Relaxed structures: Fm-3m Co2FeSi(111) on Ccce AuSn4(001)

3 cells of Co2FeSi(111) on 1 of AuSn4(001), with [11-2] along [100]; the film is strained by −0.4% and −4.5% in the plane and +2.7% along its normal. The learned potential PET-MAD placed the film on the substrate, for up to three pairs of terminations. DFT then relaxed up to 6 Å on each side of the interface, with the rest of the substrate held and the rest of the film rigid, and the same atoms of each slab alone.

The strained slab of Fm-3m Co2FeSi(111) alone (24 Co, 12 Fe and 12 Si atoms), relaxed in r2SCAN+rVV10:
48
Lattice="6.5326 0 0 3.2663 5.9015 0 0 0 25.6" pbc="T T F"
Fe 6.657 0.447 6.726
Fe 3.39 2.413 6.726
Fe 6.657 4.381 6.726
Co 2.308 0.445 7.593
Co 5.574 2.413 7.593
Co 8.84 4.38 7.593
Si 4.497 0.446 8.143
Si 7.763 2.413 8.143
Si 4.497 4.38 8.143
Co 6.673 0.446 9.122
Co 3.407 2.413 9.122
Co 6.673 4.381 9.122
Fe 2.341 0.445 9.95
Fe 5.608 2.412 9.95
Fe 8.874 4.379 9.95
Co 4.534 0.444 10.761
Co 7.8 2.411 10.761
Co 4.534 4.378 10.761
Si 6.72 0.442 11.572
Si 3.454 2.409 11.572
Si 6.72 4.377 11.572
Co 2.378 0.443 12.386
Co 5.644 2.41 12.386
Co 8.91 4.377 12.386
Fe 4.555 0.443 13.214
Fe 7.822 2.41 13.214
Fe 4.555 4.377 13.214
Co 6.733 0.443 14.043
Co 3.466 2.41 14.043
Co 6.733 4.377 14.043
Si 2.378 0.443 14.871
Si 5.644 2.41 14.871
Si 8.91 4.377 14.871
Co 4.555 0.443 15.7
Co 7.822 2.41 15.7
Co 4.555 4.377 15.7
Fe 6.733 0.443 16.528
Fe 3.466 2.41 16.528
Fe 6.733 4.377 16.528
Co 2.378 0.443 17.356
Co 5.644 2.41 17.356
Co 8.91 4.377 17.356
Si 4.555 0.443 18.185
Si 7.822 2.41 18.185
Si 4.555 4.377 18.185
Co 6.733 0.443 19.013
Co 3.466 2.41 19.013
Co 6.733 4.377 19.013
